Relaxed structures from a DFT study of an O vacancy holding one H in amorphous In-Zn oxide (In:Zn = 2:1)

They can include metastable forms and reference structures, such as a clean host or a free molecule. Learned potentials proposed many of the starting structures, and made any amorphous part.

A periodic cell (HIn48O95Zn24, charge +1), relaxed in HSE06:
168
Lattice="13.0532 0 0 0 13.0532 0 0 0 13.0532" pbc="T T T"
O 9.86 8.912 0.22
Zn 4.369 4.632 0.293
O 0.153 7.863 0.272
In 0.81 12.256 0.369
O 7.088 3.587 0.528
O 5.203 6.348 0.501
Zn 10.206 10.87 0.497
O 4.731 11.46 0.526
O 5.215 0.997 0.701
H 9.043 4.014 0.663
Zn 6.536 10.572 0.694
O 9.107 12.612 0.791
O 9.535 4.805 0.95
O 12.653 5.033 0.924
Zn 3.439 7.285 0.91
O 11.873 11.988 0.95
In 10.748 0.944 1.025
In 7.214 5.586 0.993
O 2.372 0.599 1.114
O 2.666 5.514 1.061
O 12.734 1.613 1.4
O 3.324 9.069 1.489
O 7.907 7.446 1.614
Zn 5.975 2.523 1.744
O 4.073 3.251 1.723
In 4.123 12.843 1.998
In 13.045 7.004 2.112
In 12.637 3.462 2.243
Zn 9.705 8.353 2.245
Zn 7.846 12.921 2.174
O 7.046 11.105 2.428
O 1.149 11.567 2.384
O 10.254 10.312 2.538
Zn 9.039 2.483 2.597
O 11.017 6.983 2.626
In 0.978 0.747 2.833
Zn 10.179 5.311 2.85
In 12.223 10.841 2.844
O 7.312 1.611 2.878
In 2.784 4.39 2.97
O 6.461 5.456 3.031
O 0.398 8.923 3.003
In 2.434 9.983 3.057
In 6.727 7.534 3.349
O 1.233 2.949 3.397
O 1.167 5.793 3.363
O 3.959 11.513 3.527
O 8.977 4.055 3.77
O 11.616 4.263 3.78
O 12.292 12.959 3.846
O 8.456 8.691 3.889
Zn 5.621 10.557 3.89
In 8.73 10.772 3.949
O 9 12.868 3.965
O 2.413 0.767 4.238
O 5.304 8.676 4.306
Zn 10.669 0.638 4.498
O 5.269 0.892 4.623
In 7.313 4.776 4.832
O 3.567 4.044 4.934
In 7.258 0.579 4.989
In 0.014 5.259 5.019
O 2.254 9.606 5.048
O 12.114 10.336 4.96
O 6.899 11.424 5.037
In 0.401 8.723 5.126
Zn 10.23 3.639 5.319
Zn 4.838 2.606 5.448
O 7.083 6.786 5.389
In 1.794 2.323 5.486
Zn 12.925 12.1 5.463
In 3.691 12.785 5.454
O 10.131 1.793 5.888
In 8.642 8.148 5.876
O 6.659 3.135 5.976
O 0.526 6.952 6.023
O 9.218 10.32 6.074
In 5.342 7.913 6.298
O 1.224 4.139 6.363
O 11.598 4.627 6.365
O 1.491 12.177 6.446
O 8.855 4.801 6.527
O 3.457 1.644 6.632
O 10.472 7.78 6.592
O 0.147 1.677 6.664
O 4.408 11.346 6.677
In 3.034 5.069 6.829
In 11.168 10.041 6.833
O 7.92 0.068 6.975
In 2.407 10.31 7.035
In 7.404 10.963 6.959
O 11.533 12.272 7.018
O 4.848 6.048 7.184
O 7.096 8.816 7.216
O 0.322 9.425 7.34
O 3.857 8.797 7.474
In 10.036 0.593 7.63
In 10.42 5.889 7.554
In 12.582 3.338 7.692
In 7.786 3.558 7.736
In 0.34 0.061 7.989
Zn 0.642 7.429 7.962
O 2.193 6.236 8.383
O 3.604 3.809 8.611
In 3.55 1.758 8.715
O 8.792 2.051 8.707
In 4.642 11.608 8.734
O 12.005 6.773 8.79
O 10.896 9.825 8.836
O 5.214 0.592 8.865
O 10.938 4.172 8.9
Zn 5.207 5.064 8.876
O 6.735 11.298 8.902
O 2.634 11.411 8.871
In 7.293 0.467 9.019
Zn 7.543 7.951 8.954
O 9.04 6.678 9.094
In 3.548 7.758 9.194
O 1.661 1.144 9.346
O 11.686 1.326 9.253
O 0.646 3.846 9.395
O 6.673 4.023 9.381
Zn 13.034 9.856 9.354
O 9.219 12.619 9.476
O 1.674 8.637 9.625
O 0.022 11.787 9.619
In 10.591 8.02 9.836
O 5.758 8.21 9.826
Zn 9.558 10.746 9.882
In 2.446 4.832 10.077
In 12.28 5.292 10.233
In 10.241 2.694 10.297
O 4.218 6.03 10.31
O 8.522 9.139 10.278
In 1.981 12.361 10.571
In 6.596 10.03 10.695
Zn 8.846 5.678 10.813
O 4.685 10.988 10.838
In 11.619 12.771 10.764
In 0.469 2.316 10.866
O 12.258 8.798 10.926
O 7.032 1.081 11.113
O 1.035 5.948 11.227
O 3.546 0.597 11.325
O 8.811 3.819 11.254
In 6.809 3.21 11.453
O 11.878 3.589 11.513
O 10.761 6.371 11.466
In 1.164 8.063 11.533
O 10.303 11.403 11.588
O 0.355 0.416 11.737
In 5.468 7.173 11.659
In 8.715 12.914 11.794
O 10.387 1.165 11.869
O 1.966 3.358 11.929
O 4.767 3.437 11.871
In 5.372 12.821 11.93
O 7.488 6.449 11.971
O 3.334 8.085 11.975
O 7.135 11.587 12.056
O 1.799 10.957 12.156
Zn 11.44 8.123 12.599
O 6.334 9.015 12.574
In 3.626 10.04 12.605
Zn 11.056 4.874 12.802
Zn 8.158 8.171 12.768
In 3.421 2.057 12.862
Zn 1.232 4.953 12.916

A periodic cell (HIn48O95Zn24, charge +1), relaxed in r2SCAN:
168
Lattice="13.0532 0 0 0 13.0532 0 0 0 13.0532" pbc="T T T"
Zn 4.611 4.509 0.256
O 0.103 7.941 0.254
O 9.843 8.941 0.275
O 6.681 3.667 0.411
In 0.848 12.184 0.365
O 5.218 6.314 0.489
Zn 10.188 10.914 0.532
O 4.676 11.415 0.62
Zn 6.495 10.499 0.713
Zn 3.451 7.162 0.844
O 5.723 0.745 0.934
O 12.558 5.111 0.863
O 9.101 12.692 0.872
In 10.791 1.037 1.012
O 2.687 5.389 0.976
In 7.454 5.482 0.969
O 11.877 12.067 0.97
O 2.486 0.567 1.17
O 9.477 4.616 1.188
O 12.798 1.726 1.369
O 3.325 8.936 1.449
O 4.063 3.077 1.642
O 7.968 7.404 1.63
Zn 7.446 0.031 1.769
Zn 5.989 2.525 1.832
In 13.028 7.017 2.073
In 12.79 3.594 2.25
In 4.26 12.892 2.15
Zn 9.107 2.862 2.251
Zn 9.688 8.407 2.307
O 7.064 11.188 2.359
O 1.175 11.497 2.359
O 10.251 10.394 2.549
In 1.037 0.788 2.761
O 7.521 1.737 2.846
O 11.044 7.09 2.787
In 2.853 4.355 2.884
Zn 10.242 5.386 2.874
In 12.203 10.96 2.893
O 6.462 5.393 2.981
O 0.508 8.839 3.042
In 2.483 9.908 3.026
O 1.077 5.602 3.232
In 6.678 7.513 3.277
O 1.377 2.839 3.389
H 9.578 0.508 3.53
O 3.997 11.42 3.579
O 9.036 4.099 3.824
O 11.655 4.222 3.799
O 8.326 8.864 3.82
Zn 5.729 10.547 3.802
In 8.731 10.977 3.885
O 12.533 12.934 3.967
O 5.16 0.925 4.241
O 5.242 8.702 4.247
O 9.279 0.019 4.313
O 2.206 0.418 4.426
In 7.331 4.79 4.802
In 7.256 0.832 4.866
O 3.588 4.062 4.861
O 6.92 11.687 4.857
In 0.022 5.284 5.03
O 12.152 10.394 4.954
In 0.324 8.715 5.142
O 1.986 10.07 5.064
Zn 0.834 11.87 5.058
Zn 4.838 2.627 5.258
Zn 10.248 3.664 5.287
O 7.077 6.831 5.322
Zn 11.623 0.709 5.405
In 1.852 2.269 5.462
In 3.861 12.694 5.462
O 6.727 2.938 5.8
In 8.598 8.296 5.801
O 0.813 6.942 5.99
O 9.105 10.463 6.039
O 10.53 2.035 6.304
O 1.199 4.071 6.313
In 5.316 7.904 6.256
O 11.57 4.753 6.363
O 3.601 1.607 6.516
O 8.758 4.793 6.524
O 10.424 7.84 6.52
O 0.143 1.613 6.562
O 4.875 11.431 6.735
O 1.683 12.162 6.742
In 2.935 5.139 6.77
In 11.094 10.222 6.756
In 7.136 11.099 6.842
O 7.785 0.212 6.958
O 11.427 12.413 7.011
O 4.83 6.009 7.08
O 7.012 8.898 7.157
In 2.236 10.175 7.247
O 0.211 9.381 7.325
O 3.782 8.768 7.438
In 10.315 5.946 7.523
In 12.345 3.244 7.634
In 9.838 0.57 7.674
In 7.747 3.48 7.688
In 0.261 0.043 7.976
Zn 0.599 7.386 7.99
O 2.178 6.249 8.404
O 3.512 3.822 8.513
In 3.533 1.782 8.617
O 8.716 2.044 8.797
Zn 5.136 5.048 8.788
O 11.93 6.795 8.767
O 10.842 9.877 8.772
In 4.664 11.562 8.818
O 10.791 4.196 8.892
Zn 7.49 8.009 8.873
O 6.784 11.32 8.949
O 5.119 0.572 8.992
O 8.944 6.702 9.049
O 2.709 11.17 9.035
In 7.203 0.462 9.078
O 1.69 1.087 9.311
O 11.795 1.388 9.339
O 0.528 3.851 9.302
O 6.508 3.865 9.266
In 3.518 7.782 9.267
Zn 12.89 9.834 9.34
O 1.569 8.632 9.539
O 9.205 12.646 9.521
O 13.052 11.756 9.604
In 10.504 8.051 9.816
O 5.739 8.225 9.81
Zn 9.52 10.773 9.861
In 2.381 4.799 10.052
In 12.196 5.298 10.234
O 8.529 9.133 10.249
In 10.164 2.719 10.332
O 4.228 5.982 10.273
In 1.967 12.332 10.57
In 6.63 10.021 10.731
In 0.341 2.291 10.755
Zn 8.816 5.687 10.766
In 11.619 12.743 10.804
O 12.167 8.813 10.915
O 4.728 10.974 10.921
O 6.992 1.044 11.165
O 8.678 3.841 11.241
O 0.986 5.985 11.189
In 6.682 3.172 11.358
O 3.495 0.488 11.504
O 11.774 3.617 11.528
O 10.674 6.362 11.49
In 1.113 8.128 11.509
In 5.489 7.117 11.643
O 10.279 11.377 11.615
O 4.598 3.327 11.73
O 0.384 0.386 11.752
O 3.315 8.074 11.841
In 8.711 12.914 11.838
O 10.388 1.165 11.857
O 1.809 3.359 11.856
O 7.528 6.467 11.978
In 5.366 12.789 12.039
O 1.749 10.838 12.124
O 7.162 11.55 12.13
Zn 11.369 8.087 12.589
O 6.321 8.972 12.594
In 3.628 9.998 12.61
In 3.219 2.093 12.816
Zn 8.162 8.171 12.812
Zn 10.822 4.759 12.87
Zn 1.152 4.979 12.871

A periodic cell (HIn48O95Zn24, charge +1), relaxed in HSE06:
168
Lattice="13.0532 0 0 0 13.0532 0 0 0 13.0532" pbc="T T T"
O 0.114 7.903 0.247
Zn 4.617 4.518 0.261
O 9.855 8.955 0.277
O 6.682 3.683 0.411
In 0.821 12.196 0.388
O 5.219 6.326 0.463
Zn 10.165 10.937 0.518
O 4.695 11.403 0.547
Zn 6.507 10.509 0.671
Zn 3.471 7.195 0.847
O 9.081 12.698 0.828
O 5.711 0.729 0.917
O 12.585 5.06 0.871
In 10.771 1.094 1.015
O 2.695 5.416 1.021
In 7.464 5.49 0.97
O 11.845 12.135 0.968
O 2.475 0.536 1.174
O 9.473 4.636 1.188
O 12.814 1.739 1.438
O 3.378 8.987 1.44
O 4.045 3.071 1.621
O 7.967 7.41 1.632
Zn 7.453 0.033 1.765
Zn 5.985 2.511 1.804
In 4.253 12.819 2.048
In 0.009 6.958 2.062
Zn 9.11 2.864 2.266
In 12.844 3.602 2.315
Zn 9.716 8.407 2.3
O 7.043 11.179 2.345
O 1.084 11.457 2.378
O 10.222 10.434 2.556
O 11.077 7.082 2.748
In 1.073 0.795 2.78
O 7.5 1.73 2.849
In 2.876 4.342 2.904
Zn 10.266 5.375 2.867
In 12.078 11.181 2.941
O 6.5 5.405 2.986
In 2.456 9.891 3.009
O 0.754 8.593 3.105
O 1.036 5.469 3.219
In 6.708 7.5 3.293
O 1.436 2.796 3.444
H 9.527 0.499 3.514
O 3.988 11.438 3.531
O 9.045 4.105 3.837
O 11.66 4.21 3.828
O 8.351 8.844 3.825
Zn 5.703 10.531 3.778
In 8.682 10.957 3.883
O 12.539 12.993 4.009
O 5.187 0.962 4.299
O 5.273 8.682 4.253
O 9.233 13.051 4.285
O 2.188 0.37 4.47
O 3.677 4.164 4.845
In 7.351 4.795 4.806
In 7.247 0.832 4.865
O 12.161 10.36 4.91
O 6.89 11.666 4.857
In 0.032 5.262 5.055
In 0.38 8.719 5.132
O 2.004 10.113 5.064
Zn 0.865 11.86 5.064
Zn 4.839 2.667 5.283
Zn 10.252 3.668 5.305
O 7.088 6.824 5.336
In 3.912 12.72 5.416
Zn 11.624 0.732 5.457
In 1.81 2.215 5.506
O 6.736 2.975 5.82
In 8.591 8.297 5.807
O 0.777 6.932 5.981
O 9.101 10.46 6.032
O 10.485 2.025 6.317
O 1.245 4.056 6.293
In 5.315 7.908 6.255
O 11.589 4.737 6.396
O 3.576 1.627 6.512
O 8.771 4.796 6.544
O 10.395 7.828 6.536
O 0.11 1.628 6.616
In 11.101 10.219 6.726
O 4.834 11.457 6.729
In 2.963 5.128 6.755
In 7.117 11.095 6.832
O 1.588 12.16 6.799
O 7.756 0.206 6.942
O 11.391 12.411 7.023
O 4.815 6.05 7.115
O 7.005 8.901 7.143
In 2.236 10.208 7.248
O 0.23 9.376 7.312
O 3.772 8.786 7.422
In 10.319 5.942 7.527
In 9.788 0.554 7.659
In 12.325 3.245 7.676
In 7.75 3.493 7.698
In 0.212 0.044 8.022
Zn 0.589 7.377 7.97
O 2.178 6.24 8.373
O 3.51 3.818 8.52
In 3.511 1.783 8.605
O 10.865 9.87 8.741
O 8.697 2.037 8.784
Zn 5.127 5.051 8.809
O 11.928 6.773 8.774
In 4.644 11.584 8.809
O 10.784 4.184 8.907
Zn 7.5 8.012 8.867
O 6.749 11.327 8.917
O 5.101 0.587 8.98
O 2.702 11.183 9.05
In 7.181 0.461 9.066
O 8.964 6.708 9.057
In 3.514 7.768 9.221
O 1.69 1.093 9.327
O 0.519 3.852 9.31
O 6.517 3.886 9.265
Zn 12.903 9.837 9.341
O 11.811 1.385 9.367
O 9.161 12.642 9.499
O 1.577 8.607 9.552
O 13.043 11.761 9.645
In 10.515 8.055 9.786
O 5.739 8.215 9.802
Zn 9.555 10.781 9.838
In 2.362 4.815 10.018
In 12.179 5.29 10.247
O 8.534 9.158 10.208
In 10.152 2.713 10.331
O 4.2 6.003 10.271
In 1.964 12.349 10.582
In 6.629 10.02 10.699
In 0.344 2.304 10.77
Zn 8.829 5.69 10.783
In 11.638 12.768 10.845
O 12.165 8.788 10.901
O 4.734 10.969 10.894
O 6.986 1.048 11.146
O 8.666 3.831 11.218
O 0.98 5.951 11.186
In 6.685 3.173 11.358
O 3.505 0.482 11.524
O 11.769 3.604 11.519
O 10.683 6.351 11.497
In 1.106 8.073 11.498
In 5.493 7.13 11.633
O 10.29 11.399 11.591
O 4.618 3.321 11.742
O 0.388 0.407 11.774
O 10.372 1.172 11.844
In 8.71 12.917 11.809
O 1.826 3.346 11.855
O 3.294 8.078 11.862
O 7.526 6.465 11.979
In 5.379 12.783 11.997
O 1.755 10.898 12.15
O 7.165 11.556 12.079
Zn 11.376 8.079 12.587
O 6.351 8.976 12.556
In 3.606 10.002 12.578
In 3.235 2.092 12.807
Zn 8.169 8.164 12.819
Zn 10.849 4.747 12.893
Zn 1.189 4.962 12.882

A periodic cell (HIn48O95Zn24, charge +1), relaxed in r2SCAN:
168
Lattice="13.0532 0 0 0 13.0532 0 0 0 13.0532" pbc="T T T"
O 9.907 8.842 0.177
Zn 4.436 4.565 0.338
O 0.239 7.919 0.277
In 1.014 11.998 0.342
In 11.32 0.615 0.383
O 5.2 6.299 0.508
Zn 10.313 10.764 0.468
O 6.865 3.615 0.633
O 4.678 11.47 0.615
O 5.054 0.99 0.718
Zn 6.535 10.566 0.735
O 12.515 5.095 0.837
O 9.431 12.804 0.796
Zn 3.413 7.194 0.935
O 12.098 11.717 0.891
O 2.619 5.444 1.049
In 7.298 5.64 0.967
O 2.187 0.613 1.063
O 9.421 4.673 1.227
O 7.872 7.576 1.526
O 3.443 8.962 1.567
O 12.34 1.684 1.74
O 3.996 3.199 1.745
Zn 5.81 2.405 1.849
Zn 8.425 3.251 2.149
In 13.019 6.981 2.069
In 3.935 12.898 2.1
Zn 9.678 8.359 2.208
Zn 8.127 13.029 2.158
In 12.634 3.642 2.257
O 7.271 11.211 2.313
O 1.346 11.46 2.408
O 10.355 10.3 2.474
O 7.432 1.701 2.666
In 0.925 0.74 2.837
O 11.036 7.076 2.751
In 12.371 10.706 2.835
Zn 10.142 5.418 2.935
In 2.735 4.367 2.964
O 6.457 5.561 3.032
O 0.528 8.841 3.023
In 2.632 9.873 3.196
O 1.014 5.64 3.325
In 6.699 7.644 3.299
O 1.19 2.871 3.369
O 4.078 11.482 3.596
Zn 5.854 10.714 3.746
O 11.502 4.232 3.825
O 8.458 8.77 3.849
O 12.386 12.823 3.84
O 8.845 4.208 3.868
In 8.922 10.861 3.933
O 9.236 12.992 3.905
O 2.64 0.752 4.024
O 5.309 8.883 4.249
Zn 10.874 0.697 4.535
O 5.399 1.05 4.6
In 7.464 0.752 4.943
O 3.494 4.02 4.937
In 7.195 4.934 4.944
O 7.112 11.629 4.853
O 12.133 10.225 4.953
In 12.984 5.181 5.075
In 0.39 8.592 5.116
O 2.349 9.342 5.173
Zn 10.094 3.621 5.318
In 1.903 2.293 5.414
O 6.977 6.962 5.408
In 3.883 12.773 5.429
Zn 4.901 2.656 5.534
Zn 12.956 11.973 5.467
H 7.907 2.351 5.659
In 8.629 8.231 5.857
O 10.543 1.84 5.999
O 0.602 6.85 6.071
O 9.228 10.366 6.061
O 1.647 12.049 6.249
In 5.301 8.159 6.268
O 6.075 3.894 6.429
O 1.184 4.05 6.363
O 11.536 4.56 6.416
O 10.477 7.779 6.544
O 0.331 1.548 6.619
O 3.504 1.546 6.624
O 8.796 4.837 6.552
O 5.049 11.539 6.632
In 2.953 5.097 6.805
In 11.139 9.979 6.862
In 7.271 11.075 6.851
O 8.027 0.017 7.036
In 2.243 10.189 7.117
O 11.67 12.173 7.052
O 7.09 8.94 7.228
O 4.597 6.411 7.319
O 0.245 9.365 7.368
In 10.092 0.532 7.584
In 10.389 5.891 7.56
In 12.496 3.153 7.662
In 7.708 3.543 7.716
O 4.028 9.205 7.666
In 0.576 13.009 7.918
Zn 0.57 7.36 8.017
O 2.098 6.186 8.41
O 3.632 3.786 8.561
O 2.659 11.658 8.639
In 3.564 1.704 8.721
O 8.715 2.05 8.723
In 4.708 11.459 8.669
Zn 5.221 5.056 8.766
O 11.946 6.764 8.829
O 10.854 4.197 8.921
Zn 7.505 8.012 8.929
O 10.828 9.764 8.897
In 7.326 0.406 9.049
O 5.218 0.528 8.994
O 8.961 6.714 9.049
In 3.6 7.671 9.041
O 6.858 11.288 8.998
O 11.709 1.386 9.107
O 1.659 1.093 9.434
O 0.576 3.783 9.385
Zn 12.942 9.795 9.383
O 9.413 12.58 9.445
O 6.833 4.325 9.494
O 1.749 8.684 9.537
O 0.113 11.741 9.615
O 5.749 8.196 9.827
Zn 9.456 10.68 9.918
In 10.532 7.946 9.968
In 2.416 4.764 10.069
In 10.16 2.732 10.243
In 12.233 5.248 10.29
O 4.205 5.972 10.257
Zn 8.376 5.516 10.473
O 8.484 9.068 10.45
In 2.091 12.227 10.531
In 11.495 12.691 10.457
In 6.541 10.023 10.726
O 4.615 10.997 10.815
In 0.368 2.243 10.852
O 12.297 8.773 10.941
O 7.037 1.071 11.169
O 1.032 5.947 11.204
O 3.459 0.533 11.397
O 8.807 3.861 11.389
O 10.79 6.365 11.538
In 1.226 8.082 11.483
O 10.326 1.142 11.641
In 6.783 3.187 11.551
O 11.775 3.536 11.559
In 5.402 7.104 11.641
O 10.279 11.386 11.621
O 4.709 3.4 11.833
O 13.047 0.402 11.92
O 1.858 3.323 11.934
O 7.455 6.455 11.926
In 8.692 12.894 11.877
O 3.333 7.992 12.022
O 1.898 10.759 12.045
In 5.321 12.813 11.971
O 7.108 11.585 12.121
Zn 11.504 7.981 12.625
Zn 8.179 8.195 12.62
O 6.173 9.043 12.597
Zn 10.592 4.736 12.75
In 3.78 9.909 12.679
In 3.322 2.066 12.854
Zn 1.135 4.963 12.897

A periodic cell (HIn48O95Zn24, charge +1), relaxed in HSE06:
168
Lattice="13.0532 0 0 0 13.0532 0 0 0 13.0532" pbc="T T T"
O 9.913 8.85 0.175
Zn 4.443 4.571 0.339
O 0.241 7.863 0.267
In 0.991 12.035 0.344
In 11.306 0.622 0.393
O 5.206 6.308 0.491
Zn 10.314 10.77 0.467
O 6.868 3.634 0.625
O 4.695 11.449 0.584
O 5.06 0.972 0.704
Zn 6.546 10.571 0.716
O 9.423 12.819 0.781
O 12.538 5.051 0.851
Zn 3.435 7.212 0.935
O 12.088 11.736 0.896
In 7.3 5.647 0.962
O 2.208 0.604 1.092
O 2.634 5.455 1.066
O 9.428 4.662 1.217
O 7.886 7.561 1.54
O 3.411 8.993 1.557
O 12.35 1.666 1.744
O 3.99 3.194 1.729
Zn 5.815 2.403 1.817
In 3.959 12.845 2.03
In 13.027 6.975 2.077
Zn 8.422 3.256 2.158
Zn 9.696 8.363 2.208
Zn 8.125 13.016 2.155
In 12.646 3.615 2.273
O 7.253 11.198 2.32
O 1.311 11.475 2.399
O 10.344 10.313 2.486
O 7.431 1.694 2.64
O 11.047 7.062 2.719
In 12.345 10.729 2.846
In 0.933 0.728 2.856
Zn 10.165 5.398 2.917
In 2.735 4.356 2.958
O 6.495 5.558 3.038
O 0.492 8.859 3.014
In 2.585 9.904 3.162
O 1.028 5.647 3.324
In 6.735 7.623 3.314
O 1.206 2.865 3.36
O 4.064 11.505 3.568
O 11.531 4.234 3.828
Zn 5.83 10.693 3.754
O 8.871 4.202 3.874
O 8.473 8.759 3.86
In 8.891 10.847 3.937
O 12.388 12.819 3.858
O 9.21 12.96 3.907
O 2.558 0.733 4.129
O 5.345 8.846 4.257
Zn 10.846 0.661 4.539
O 5.398 1.048 4.593
In 7.453 0.737 4.94
O 3.506 4.035 4.918
In 7.234 4.924 4.942
O 7.085 11.614 4.868
O 12.113 10.231 4.967
In 12.999 5.192 5.069
In 0.385 8.628 5.106
O 2.296 9.448 5.135
Zn 10.115 3.61 5.329
In 1.884 2.29 5.44
O 7.012 6.943 5.418
In 3.905 12.802 5.419
Zn 4.901 2.666 5.51
Zn 12.951 11.966 5.491
H 7.921 2.325 5.607
In 8.627 8.243 5.866
O 10.522 1.815 5.994
O 0.539 6.886 6.036
O 9.215 10.364 6.067
O 1.208 4.075 6.343
In 5.32 8.114 6.264
O 6.126 3.863 6.391
O 11.555 4.577 6.415
O 1.582 12.081 6.363
O 3.513 1.573 6.624
O 8.816 4.814 6.57
O 10.448 7.784 6.579
O 4.999 11.551 6.65
O 0.314 1.601 6.662
In 2.993 5.074 6.795
In 11.127 9.985 6.869
In 7.25 11.072 6.855
O 8.009 0.006 7.048
In 2.251 10.217 7.111
O 11.624 12.184 7.06
O 7.082 8.938 7.22
O 4.624 6.366 7.309
O 0.26 9.372 7.378
In 10.063 0.539 7.588
In 10.391 5.887 7.558
O 3.977 9.117 7.576
In 12.506 3.199 7.673
In 7.704 3.558 7.732
In 0.478 0.001 7.949
Zn 0.565 7.358 7.988
O 2.108 6.183 8.364
O 3.625 3.789 8.572
In 3.552 1.718 8.702
O 8.709 2.055 8.715
In 4.716 11.531 8.693
O 2.691 11.564 8.706
Zn 5.212 5.067 8.804
O 11.952 6.738 8.826
O 10.873 4.178 8.916
Zn 7.516 8.023 8.931
O 10.843 9.758 8.896
In 7.327 0.411 9.049
O 5.217 0.571 9
In 3.591 7.67 9.015
O 6.833 11.3 8.988
O 11.712 1.361 9.118
O 8.977 6.713 9.059
O 1.67 1.087 9.431
O 0.582 3.779 9.393
Zn 12.967 9.799 9.388
O 6.827 4.327 9.49
O 9.391 12.594 9.463
O 1.751 8.64 9.564
O 0.103 11.757 9.632
O 5.745 8.2 9.823
In 10.554 7.938 9.942
Zn 9.485 10.684 9.921
In 2.399 4.791 10.032
In 10.162 2.728 10.241
In 12.225 5.238 10.292
O 4.177 5.998 10.261
O 8.483 9.088 10.42
Zn 8.384 5.519 10.491
In 2.08 12.247 10.525
In 11.497 12.71 10.479
In 6.549 10.024 10.72
O 4.647 11.001 10.827
In 0.382 2.253 10.867
O 12.303 8.751 10.931
O 7.04 1.069 11.163
O 1.027 5.917 11.199
O 3.46 0.515 11.42
O 8.792 3.836 11.359
O 11.779 3.53 11.544
O 10.796 6.355 11.527
In 1.221 8.034 11.481
In 6.788 3.179 11.554
In 5.403 7.126 11.636
O 10.291 11.406 11.618
O 10.329 1.152 11.651
O 4.73 3.388 11.846
O 13.044 0.426 11.93
O 1.869 3.304 11.944
O 7.449 6.456 11.929
In 8.699 12.901 11.864
O 3.33 8.012 12.035
In 5.331 12.808 11.955
O 1.898 10.822 12.061
O 7.122 11.595 12.106
Zn 11.502 7.974 12.614
Zn 8.178 8.193 12.634
O 6.22 9.036 12.581
In 3.746 9.929 12.658
In 3.338 2.061 12.85
Zn 10.644 4.742 12.776
Zn 1.161 4.951 12.906
